Relaxed crystal structures

Y2BC2H (Pnma), relaxed in r2SCAN:
{"group": "Pnma", "cell": {"a": 9.245, "b": 3.691, "c": 10.024}, "sites": [["Y", "4c", 0.0189, 0.25, 0.1579], ["Y", "4c", 0.186, 0.25, 0.5208], ["B", "4c", 0.2326, 0.25, 0.8309], ["C", "4c", 0.1481, 0.25, 0.952], ["C", "4c", 0.3275, 0.25, 0.7208], ["H", "4c", 0.4583, 0.25, 0.0917]]}

Be3B2C (Pnma), relaxed in r2SCAN:
{"group": "Pnma", "cell": {"a": 12.331, "b": 3.036, "c": 4.322}, "sites": [["Be", "4c", 0.0619, 0.25, -0.0009], ["Be", "4c", 0.062, 0.25, 0.505], ["Be", "4c", 0.8156, 0.25, -0.0067], ["B", "4c", 0.8095, 0.25, 0.4906], ["B", "4c", 0.191, 0.25, 0.2718], ["C", "4c", 0.9364, 0.25, 0.2526]]}

Be3SiB2 (Pnma), relaxed in r2SCAN:
{"group": "Pnma", "cell": {"a": 13.3, "b": 3.309, "c": 4.7}, "sites": [["Be", "4c", 0.0588, 0.25, -0.0035], ["Be", "4c", 0.0531, 0.25, 0.5131], ["Be", "4c", 0.8224, 0.25, -0.0039], ["Si", "4c", 0.8162, 0.25, 0.4877], ["B", "4c", 0.1897, 0.25, 0.2594], ["B", "4c", 0.9381, 0.25, 0.2486]]}

Be3B2C (Pnma), relaxed in r2SCAN:
{"group": "Pnma", "cell": {"a": 11.741, "b": 2.987, "c": 5.145}, "sites": [["Be", "4c", 0.1704, 0.25, 0.2534], ["Be", "4c", 0.0468, 0.25, 0.5998], ["Be", "4c", 0.9455, 0.25, 0.9379], ["B", "4c", 0.2504, 0.25, 0.5816], ["B", "4c", 0.239, 0.25, 0.911], ["C", "4c", 0.0167, 0.25, 0.2504]]}

BSe2 (Pnma), relaxed in r2SCAN:
{"group": "Pnma", "cell": {"a": 11.291, "b": 7.94, "c": 7.375}, "sites": [["B", "4c", 0.1278, 0.25, 0.4175], ["B", "4c", 0.8944, 0.25, 0.2338], ["Se", "4c", 0.0633, 0.25, 0.1751], ["Se", "4c", 0.0259, 0.25, 0.6269], ["Se", "4c", 0.8403, 0.25, 0.4803], ["Se", "4c", 0.2956, 0.25, 0.4835]]}

NaBe2BC2 (Pnma), relaxed in r2SCAN:
{"group": "Pnma", "cell": {"a": 7.951, "b": 3.278, "c": 9.55}, "sites": [["Na", "4c", 0.0887, 0.25, 0.6577], ["Be", "4c", 0.9003, 0.25, 0.0077], ["Be", "4c", 0.2622, 0.25, 0.933], ["B", "4c", 0.1584, 0.25, 0.224], ["C", "4c", 0.123, 0.25, 0.0779], ["C", "4c", 0.7021, 0.25, 0.1302]]}

Be4BP (Pnma), relaxed in r2SCAN:
{"group": "Pnma", "cell": {"a": 11.717, "b": 3.407, "c": 5.923}, "sites": [["Be", "4c", 0.1935, 0.25, 0.2522], ["Be", "4c", 0.0915, 0.25, 0.5909], ["Be", "4c", 0.921, 0.25, 0.9244], ["Be", "4c", 0.2303, 0.25, 0.9079], ["B", "4c", 0.2567, 0.25, 0.5824], ["P", "4c", -0.0007, 0.25, 0.2592]]}

Be4BP (R-3m), relaxed in r2SCAN:
{"group": "R-3m", "cell": {"a": 3.425, "c": 17.141}, "sites": [["B", "3a", 0, 0, 0], ["P", "3b", 0, 0, 0.5], ["Be", "6c", 0, 0, 0.1093], ["Be", "6c", 0, 0, 0.3616]]}

Sc2BC2F (Pnma), relaxed in r2SCAN:
{"group": "Pnma", "cell": {"a": 8.603, "b": 3.414, "c": 9.956}, "sites": [["Sc", "4c", 0.0238, 0.25, 0.1472], ["Sc", "4c", 0.1881, 0.25, 0.5256], ["B", "4c", 0.2376, 0.25, 0.8239], ["C", "4c", 0.1531, 0.25, 0.9486], ["C", "4c", 0.3253, 0.25, 0.7047], ["F", "4c", 0.4631, 0.25, 0.0951]]}
